Relaxed structures from a DFT study of Co(CO)3(NO) adsorbed on β-Si3N4(0001) with 6.0 NH2 and 6.0 NH per nm²

They can include metastable forms and reference structures, such as a clean host or a free molecule. Learned potentials proposed many of the starting structures, and made any amorphous part.

A slab (C3CoH45N70O4Si45), relaxed in r2SCAN+rVV10 with the first 60 atoms held:
168
Lattice="13.1581 0 0 -6.5791 11.3953 0 0 0 30" pbc="T T F"
H 10.907 0.976 5
H 6.859 1.361 5
H 1.971 1.461 5
H 4.328 4.775 5
H 0.28 5.159 5
H 8.55 5.26 5
H -2.251 8.573 5
H 6.859 8.957 5
H 1.971 9.058 5
H 4.546 1.866 5.36
H -0.657 2.727 5.36
H 9.268 3.005 5.359
H -2.033 5.664 5.36
H 5.922 6.525 5.36
H 2.689 6.803 5.359
H 4.546 9.463 5.36
H -0.657 10.323 5.36
H -3.89 10.602 5.359
N 8.772 0 6.197
Si 10.487 0.212 6.197
Si 7.731 1.379 6.197
Si 1.52 2.207 6.197
N -0.203 2.392 6.197
N 4.609 2.426 6.197
N 8.752 2.779 6.197
N 2.193 3.798 6.197
Si 3.908 4.011 6.197
Si 1.152 5.177 6.197
Si 8.099 6.006 6.197
N -1.97 6.225 6.197
N 6.376 6.191 6.197
N 2.173 6.577 6.197
N -4.386 7.597 6.197
Si -2.672 7.809 6.197
Si 7.731 8.975 6.197
Si 1.52 9.804 6.197
N -0.203 9.989 6.197
N 4.609 10.023 6.197
N -4.406 10.375 6.197
N 4.386 0 7.649
N 10.985 1.02 7.649
N 1.97 1.372 7.649
N 6.782 1.406 7.649
Si 5.059 1.591 7.649
Si -1.152 2.42 7.649
Si 9.251 3.586 7.649
N -2.193 3.799 7.649
N 4.406 4.818 7.649
N 0.203 5.205 7.649
N 8.549 5.171 7.649
Si -1.52 5.389 7.649
Si 5.427 6.218 7.649
Si 2.672 7.384 7.649
N 4.386 7.597 7.649
N -2.173 8.617 7.649
N 1.97 8.969 7.649
N 6.782 9.003 7.649
Si 5.059 9.188 7.649
Si -1.152 10.017 7.649
Si -3.908 11.183 7.649
N 8.772 0 9.131
Si 10.493 0.201 9.102
Si 7.738 1.39 9.101
Si 1.506 2.208 9.102
N -0.22 2.393 9.096
N 4.617 2.414 9.094
N 8.761 2.792 9.096
N 2.192 3.799 9.132
Si 3.913 3.999 9.102
Si 1.158 5.189 9.102
Si 8.085 6.006 9.102
N -1.963 6.21 9.096
N 6.36 6.19 9.095
N 2.18 6.591 9.095
N -4.386 7.597 9.131
Si -2.665 7.797 9.102
Si 7.738 8.987 9.102
Si 1.506 9.805 9.102
N -0.219 9.989 9.094
N 4.618 10.011 9.095
N -4.399 10.389 9.094
N 4.386 0 10.647
N 10.99 1.004 10.558
N 1.951 1.376 10.555
N 6.795 1.42 10.554
Si 5.075 1.587 10.555
Si -1.161 2.409 10.56
Si 9.246 3.6 10.559
N 4.41 4.803 10.556
N 0.214 5.218 10.558
N 8.532 5.174 10.557
Si -1.506 5.386 10.559
Si 5.415 6.208 10.555
Si 2.667 7.401 10.556
N 4.385 7.598 10.647
N -2.167 8.599 10.555
N 1.952 8.973 10.556
N 6.794 9.016 10.556
Si 5.075 9.184 10.556
Si -1.163 10.005 10.556
Si -3.912 11.199 10.556
N -2.193 3.798 10.654
N -0.155 2.417 11.943
N 4.561 2.454 11.935
N 8.75 2.725 11.942
N 6.42 6.222 11.937
N -2.019 6.252 11.942
N 2.176 6.524 11.938
N -0.157 10.02 11.936
N 4.561 10.048 11.939
N -4.404 10.32 11.936
Si 10.474 0.226 12.018
Si 7.719 1.361 12.019
Si 1.542 2.207 12.02
Si 3.898 4.026 12.018
Si 1.145 5.162 12.019
Si 8.114 6.01 12.015
Si -2.682 7.828 12.021
Si 7.723 8.96 12.019
Si 1.536 9.806 12.018
N 8.771 0 12.182
N 2.192 3.8 12.185
N -4.386 7.597 12.182
H 4.141 1.821 12.616
H 9.501 2.686 12.63
H -0.495 3.091 12.628
H -2.429 5.62 12.629
H 2.934 6.477 12.619
H 6.082 6.901 12.618
H 4.142 9.415 12.619
H -3.644 10.269 12.615
H -0.493 10.703 12.615
N 10.924 1.121 13.433
N 6.709 1.28 13.417
N 2.123 1.372 13.415
N 4.338 4.928 13.427
N 0.145 5.107 13.435
N 8.655 5.171 13.434
N -2.244 8.742 13.417
N 6.724 8.889 13.428
N 2.098 8.975 13.427
H 11.913 1.298 13.546
H 6.045 2.03 13.548
H 8.305 4.229 13.544
H -0.505 5.874 13.548
H -1.265 8.959 13.538
H 1.816 0.42 13.551
H 5.318 5.134 13.556
H 1.786 8.022 13.556
H 6.055 9.634 13.559
H 10.522 0.747 14.283
H 7.208 1.088 14.274
H 2.069 1.904 14.271
H 3.916 4.593 14.282
H 0.674 4.951 14.283
H 8.511 5.711 14.278
H -2.655 8.409 14.277
H 7.227 8.69 14.282
H 2.017 9.508 14.282
O -0.034 2.443 15.569
O 8.315 2.743 15.851
O -2.477 6.637 15.922
N -0.941 3.013 15.99
C 9.335 3.169 16.14
C -2.381 5.528 16.18
Co 10.928 3.808 16.607
C 10.819 3.846 18.384
O 10.764 3.859 19.524

A slab (C3CoH45N70O4Si45), relaxed in r2SCAN+rVV10 with the first 60 atoms held:
168
Lattice="13.1581 0 0 -6.5791 11.3953 0 0 0 30" pbc="T T F"
H 10.907 0.976 5
H 6.859 1.361 5
H 1.971 1.461 5
H 4.328 4.775 5
H 0.28 5.159 5
H 8.55 5.26 5
H -2.251 8.573 5
H 6.859 8.957 5
H 1.971 9.058 5
H 4.546 1.866 5.36
H -0.657 2.727 5.36
H 9.268 3.005 5.359
H -2.033 5.664 5.36
H 5.922 6.525 5.36
H 2.689 6.803 5.359
H 4.546 9.463 5.36
H -0.657 10.323 5.36
H -3.89 10.602 5.359
N 8.772 0 6.197
Si 10.487 0.212 6.197
Si 7.731 1.379 6.197
Si 1.52 2.207 6.197
N -0.203 2.392 6.197
N 4.609 2.426 6.197
N 8.752 2.779 6.197
N 2.193 3.798 6.197
Si 3.908 4.011 6.197
Si 1.152 5.177 6.197
Si 8.099 6.006 6.197
N -1.97 6.225 6.197
N 6.376 6.191 6.197
N 2.173 6.577 6.197
N -4.386 7.597 6.197
Si -2.672 7.809 6.197
Si 7.731 8.975 6.197
Si 1.52 9.804 6.197
N -0.203 9.989 6.197
N 4.609 10.023 6.197
N -4.406 10.375 6.197
N 4.386 0 7.649
N 10.985 1.02 7.649
N 1.97 1.372 7.649
N 6.782 1.406 7.649
Si 5.059 1.591 7.649
Si -1.152 2.42 7.649
Si 9.251 3.586 7.649
N -2.193 3.799 7.649
N 4.406 4.818 7.649
N 0.203 5.205 7.649
N 8.549 5.171 7.649
Si -1.52 5.389 7.649
Si 5.427 6.218 7.649
Si 2.672 7.384 7.649
N 4.386 7.597 7.649
N -2.173 8.617 7.649
N 1.97 8.969 7.649
N 6.782 9.003 7.649
Si 5.059 9.188 7.649
Si -1.152 10.017 7.649
Si -3.908 11.183 7.649
N 8.773 0 9.132
Si 10.493 0.201 9.102
Si 7.738 1.39 9.101
Si 1.506 2.208 9.102
N -0.22 2.393 9.096
N 4.617 2.414 9.094
N 8.761 2.792 9.096
N 2.192 3.799 9.131
Si 3.914 3.999 9.102
Si 1.158 5.189 9.102
Si 8.085 6.006 9.102
N -1.963 6.21 9.096
N 6.36 6.189 9.095
N 2.18 6.59 9.095
N -4.386 7.596 9.131
Si -2.665 7.797 9.101
Si 7.738 8.987 9.102
Si 1.506 9.805 9.102
N -0.218 9.989 9.094
N 4.618 10.011 9.095
N -4.399 10.389 9.094
N 4.386 0 10.646
N 10.99 1.004 10.558
N 1.952 1.376 10.554
N 6.795 1.421 10.554
Si 5.074 1.587 10.555
Si -1.161 2.409 10.56
Si 9.246 3.599 10.559
N 4.411 4.802 10.556
N 0.214 5.217 10.558
N 8.533 5.174 10.558
Si -1.506 5.387 10.559
Si 5.416 6.207 10.556
Si 2.667 7.4 10.556
N 4.386 7.597 10.649
N -2.167 8.599 10.554
N 1.953 8.973 10.556
N 6.794 9.015 10.556
Si 5.075 9.184 10.556
Si -1.163 10.006 10.555
Si -3.912 11.198 10.555
N -2.193 3.798 10.655
N -0.155 2.417 11.943
N 4.559 2.452 11.935
N 8.75 2.724 11.943
N 6.422 6.22 11.939
N -2.016 6.254 11.943
N 2.175 6.523 11.939
N -0.156 10.02 11.935
N 4.561 10.048 11.939
N -4.402 10.319 11.935
Si 10.475 0.226 12.018
Si 7.719 1.36 12.019
Si 1.542 2.206 12.019
Si 3.897 4.025 12.018
Si 1.146 5.16 12.018
Si 8.117 6.009 12.018
Si -2.681 7.829 12.019
Si 7.724 8.96 12.018
Si 1.537 9.806 12.018
N 8.772 0.001 12.183
N 2.192 3.798 12.183
N -4.385 7.596 12.183
H 4.135 1.819 12.614
H 9.501 2.686 12.631
H -0.497 3.086 12.632
H -2.424 5.623 12.631
H 2.933 6.476 12.62
H 6.084 6.899 12.62
H 4.142 9.415 12.62
H -3.643 10.268 12.614
H -0.492 10.703 12.614
N 10.928 1.118 13.436
N 6.704 1.277 13.414
N 2.123 1.369 13.413
N 4.339 4.926 13.428
N 0.146 5.106 13.436
N 8.664 5.171 13.436
N -2.246 8.749 13.414
N 6.724 8.892 13.428
N 2.096 8.974 13.428
H 1.813 0.416 13.535
H 6.033 2.022 13.535
H -1.265 8.958 13.535
H 11.919 1.284 13.551
H 8.313 4.23 13.551
H 5.32 5.131 13.554
H -0.493 5.881 13.551
H 1.783 8.022 13.554
H 6.056 9.639 13.554
H 10.526 0.733 14.281
H 7.204 1.098 14.273
H 2.029 1.892 14.272
H 3.92 4.585 14.282
H 0.681 4.951 14.281
H 8.533 5.712 14.281
H -2.651 8.405 14.273
H 7.228 8.7 14.282
H 2.01 9.506 14.282
O 0.036 2.326 15.689
O 8.587 2.611 15.687
O -2.025 6.457 15.694
C -0.846 2.909 16.118
C 9.534 3.082 16.118
C -2.087 5.401 16.123
Co -2.186 3.795 16.885
N -2.184 3.789 18.521
O -2.181 3.785 19.673

A slab (C3CoH45N70O4Si45), relaxed in r2SCAN+rVV10 with the first 60 atoms held:
168
Lattice="13.1581 0 0 -6.5791 11.3953 0 0 0 30" pbc="T T F"
H 10.907 0.976 5
H 6.859 1.361 5
H 1.971 1.461 5
H 4.328 4.775 5
H 0.28 5.159 5
H 8.55 5.26 5
H -2.251 8.573 5
H 6.859 8.957 5
H 1.971 9.058 5
H 4.546 1.866 5.36
H -0.657 2.727 5.36
H 9.268 3.005 5.359
H -2.033 5.664 5.36
H 5.922 6.525 5.36
H 2.689 6.803 5.359
H 4.546 9.463 5.36
H -0.657 10.323 5.36
H -3.89 10.602 5.359
N 8.772 0 6.197
Si 10.487 0.212 6.197
Si 7.731 1.379 6.197
Si 1.52 2.207 6.197
N -0.203 2.392 6.197
N 4.609 2.426 6.197
N 8.752 2.779 6.197
N 2.193 3.798 6.197
Si 3.908 4.011 6.197
Si 1.152 5.177 6.197
Si 8.099 6.006 6.197
N -1.97 6.225 6.197
N 6.376 6.191 6.197
N 2.173 6.577 6.197
N -4.386 7.597 6.197
Si -2.672 7.809 6.197
Si 7.731 8.975 6.197
Si 1.52 9.804 6.197
N -0.203 9.989 6.197
N 4.609 10.023 6.197
N -4.406 10.375 6.197
N 4.386 0 7.649
N 10.985 1.02 7.649
N 1.97 1.372 7.649
N 6.782 1.406 7.649
Si 5.059 1.591 7.649
Si -1.152 2.42 7.649
Si 9.251 3.586 7.649
N -2.193 3.799 7.649
N 4.406 4.818 7.649
N 0.203 5.205 7.649
N 8.549 5.171 7.649
Si -1.52 5.389 7.649
Si 5.427 6.218 7.649
Si 2.672 7.384 7.649
N 4.386 7.597 7.649
N -2.173 8.617 7.649
N 1.97 8.969 7.649
N 6.782 9.003 7.649
Si 5.059 9.188 7.649
Si -1.152 10.017 7.649
Si -3.908 11.183 7.649
N 8.772 0 9.131
Si 10.493 0.201 9.102
Si 7.737 1.39 9.102
Si 1.506 2.207 9.102
N -0.219 2.391 9.095
N 4.616 2.412 9.096
N 8.759 2.792 9.095
N 2.193 3.798 9.131
Si 3.914 3.999 9.102
Si 1.159 5.188 9.102
Si 8.085 6.006 9.102
N -1.962 6.212 9.095
N 6.361 6.19 9.094
N 2.18 6.59 9.094
N -4.386 7.597 9.131
Si -2.665 7.798 9.102
Si 7.738 8.987 9.102
Si 1.506 9.805 9.101
N -0.219 9.99 9.096
N 4.617 10.011 9.094
N -4.397 10.389 9.096
N 10.989 1.004 10.556
N 1.954 1.375 10.558
N 6.793 1.419 10.558
Si 5.073 1.588 10.559
Si -1.163 2.408 10.556
Si 9.246 3.602 10.556
N -2.193 3.798 10.649
N 4.412 4.801 10.554
N 0.215 5.217 10.556
N 8.533 5.175 10.556
Si -1.504 5.385 10.556
Si 5.416 6.207 10.555
Si 2.667 7.399 10.555
N 4.386 7.597 10.646
N -2.168 8.601 10.558
N 1.952 8.972 10.554
N 6.794 9.017 10.554
Si 5.074 9.184 10.555
Si -1.161 10.006 10.559
Si -3.912 11.196 10.559
N 4.386 0 10.655
N -0.158 2.421 11.939
N 4.563 2.455 11.943
N 8.754 2.724 11.939
N -2.018 6.25 11.939
N 6.423 6.221 11.935
N 2.176 6.52 11.935
N -0.155 10.014 11.943
N 4.559 10.049 11.935
N -4.409 10.321 11.943
Si 10.476 0.227 12.018
Si 7.724 1.362 12.018
Si 1.537 2.21 12.018
Si 3.898 4.03 12.019
Si 1.145 5.16 12.018
Si 8.116 6.008 12.018
Si -2.683 7.823 12.018
Si 7.718 8.957 12.019
Si 1.542 9.803 12.019
N 8.771 0 12.183
N 2.193 3.797 12.183
N -4.386 7.598 12.183
H 4.155 1.824 12.631
H 9.512 2.677 12.619
H -0.496 3.1 12.62
H -2.438 5.617 12.619
H 2.935 6.47 12.615
H 6.087 6.904 12.615
H 4.135 9.417 12.614
H -3.658 10.283 12.631
H -0.497 10.682 12.631
N 10.915 1.128 13.428
N 6.726 1.307 13.436
N 2.084 1.372 13.436
N 4.332 4.95 13.415
N 0.144 5.09 13.427
N 8.678 5.176 13.428
N -2.23 8.715 13.436
N 6.705 8.873 13.414
N 2.122 8.967 13.414
H 5.313 5.158 13.537
H 1.811 8.014 13.538
H 6.033 9.618 13.537
H 1.733 0.43 13.552
H 11.896 1.334 13.556
H 6.085 2.081 13.551
H 8.365 4.224 13.556
H -0.524 5.837 13.556
H -1.238 8.882 13.55
H 10.495 0.789 14.282
H 7.26 1.152 14.281
H 1.953 1.913 14.281
H 3.926 4.605 14.273
H 0.648 4.896 14.282
H 8.594 5.71 14.282
H -2.63 8.328 14.281
H 7.205 8.692 14.273
H 2.029 9.491 14.272
O 4.554 2.638 15.68
O 0.037 9.907 15.705
O -4.565 10.184 15.696
C 4.491 1.586 16.117
C -0.845 10.492 16.133
C -3.621 10.659 16.127
Co -2.186 11.382 16.893
N -2.19 11.389 18.528
O -2.193 11.393 19.681

A slab (C3CoH45N70O4Si45), relaxed in r2SCAN+rVV10 with the first 60 atoms held:
168
Lattice="13.1581 0 0 -6.5791 11.3953 0 0 0 30" pbc="T T F"
H 10.907 0.976 5
H 6.859 1.361 5
H 1.971 1.461 5
H 4.328 4.775 5
H 0.28 5.159 5
H 8.55 5.26 5
H -2.251 8.573 5
H 6.859 8.957 5
H 1.971 9.058 5
H 4.546 1.866 5.36
H -0.657 2.727 5.36
H 9.268 3.005 5.359
H -2.033 5.664 5.36
H 5.922 6.525 5.36
H 2.689 6.803 5.359
H 4.546 9.463 5.36
H -0.657 10.323 5.36
H -3.89 10.602 5.359
N 8.772 0 6.197
Si 10.487 0.212 6.197
Si 7.731 1.379 6.197
Si 1.52 2.207 6.197
N -0.203 2.392 6.197
N 4.609 2.426 6.197
N 8.752 2.779 6.197
N 2.193 3.798 6.197
Si 3.908 4.011 6.197
Si 1.152 5.177 6.197
Si 8.099 6.006 6.197
N -1.97 6.225 6.197
N 6.376 6.191 6.197
N 2.173 6.577 6.197
N -4.386 7.597 6.197
Si -2.672 7.809 6.197
Si 7.731 8.975 6.197
Si 1.52 9.804 6.197
N -0.203 9.989 6.197
N 4.609 10.023 6.197
N -4.406 10.375 6.197
N 4.386 0 7.649
N 10.985 1.02 7.649
N 1.97 1.372 7.649
N 6.782 1.406 7.649
Si 5.059 1.591 7.649
Si -1.152 2.42 7.649
Si 9.251 3.586 7.649
N -2.193 3.799 7.649
N 4.406 4.818 7.649
N 0.203 5.205 7.649
N 8.549 5.171 7.649
Si -1.52 5.389 7.649
Si 5.427 6.218 7.649
Si 2.672 7.384 7.649
N 4.386 7.597 7.649
N -2.173 8.617 7.649
N 1.97 8.969 7.649
N 6.782 9.003 7.649
Si 5.059 9.188 7.649
Si -1.152 10.017 7.649
Si -3.908 11.183 7.649
N 8.772 0 9.131
Si 10.493 0.201 9.102
Si 7.738 1.391 9.102
Si 1.506 2.208 9.102
N -0.22 2.393 9.096
N 4.617 2.413 9.094
N 8.761 2.792 9.096
N 2.192 3.799 9.131
Si 3.914 3.999 9.102
Si 1.158 5.189 9.102
Si 8.085 6.006 9.103
N -1.962 6.21 9.096
N 6.361 6.189 9.095
N 2.18 6.59 9.095
N -4.386 7.596 9.131
Si -2.665 7.797 9.101
Si 7.738 8.987 9.102
Si 1.506 9.805 9.102
N -0.219 9.989 9.094
N 4.617 10.011 9.095
N -4.399 10.389 9.094
N 4.386 0 10.647
N 10.99 1.004 10.557
N 1.952 1.376 10.554
N 6.795 1.421 10.555
Si 5.075 1.587 10.556
Si -1.161 2.409 10.559
Si 9.246 3.6 10.559
N 4.411 4.801 10.556
N 0.215 5.218 10.558
N 8.533 5.174 10.558
Si -1.505 5.387 10.56
Si 5.416 6.207 10.556
Si 2.667 7.4 10.556
N 4.386 7.596 10.648
N -2.168 8.599 10.554
N 1.953 8.973 10.556
N 6.794 9.015 10.556
Si 5.075 9.183 10.555
Si -1.163 10.005 10.556
Si -3.912 11.198 10.555
N -2.193 3.799 10.655
N -0.155 2.417 11.942
N 4.559 2.452 11.936
N 8.752 2.724 11.943
N 6.421 6.219 11.939
N -2.015 6.255 11.943
N 2.176 6.523 11.938
N -0.157 10.018 11.936
N 4.561 10.047 11.937
N -4.406 10.321 11.935
Si 10.475 0.225 12.016
Si 7.719 1.361 12.02
Si 1.541 2.207 12.019
Si 3.898 4.025 12.019
Si 1.147 5.16 12.017
Si 8.116 6.009 12.019
Si -2.683 7.83 12.019
Si 7.722 8.96 12.018
Si 1.537 9.806 12.018
N 8.772 0 12.182
N 2.193 3.798 12.182
N -4.387 7.597 12.184
H 4.136 1.819 12.615
H 9.505 2.683 12.629
H -0.498 3.087 12.63
H -2.428 5.624 12.629
H 2.934 6.476 12.619
H 6.082 6.899 12.619
H 4.141 9.415 12.618
H -3.647 10.274 12.615
H -0.493 10.7 12.616
N 10.929 1.115 13.434
N 6.708 1.28 13.417
N 2.117 1.372 13.417
N 4.337 4.926 13.428
N 0.147 5.103 13.433
N 8.666 5.173 13.436
N -2.252 8.752 13.413
N 6.722 8.89 13.427
N 2.099 8.975 13.428
H 1.8 0.422 13.546
H 11.919 1.283 13.548
H 6.035 2.023 13.538
H -0.501 5.872 13.543
H 8.328 4.227 13.551
H 5.317 5.132 13.557
H 1.788 8.023 13.557
H -1.274 8.957 13.555
H 6.053 9.636 13.557
H 10.528 0.729 14.28
H 7.207 1.099 14.276
H 2.03 1.9 14.274
H 3.915 4.589 14.282
H 0.673 4.946 14.283
H 8.538 5.709 14.284
H -2.692 8.444 14.268
H 7.222 8.691 14.282
H 2.019 9.509 14.282
O -1.944 6.503 15.658
O 0.022 2.099 15.811
O 8.618 2.413 15.812
N -2.031 5.421 16.043
C -0.835 2.791 16.112
C 9.56 2.985 16.111
Co -2.146 3.889 16.601
C 11 3.71 18.373
O 10.996 3.618 19.511
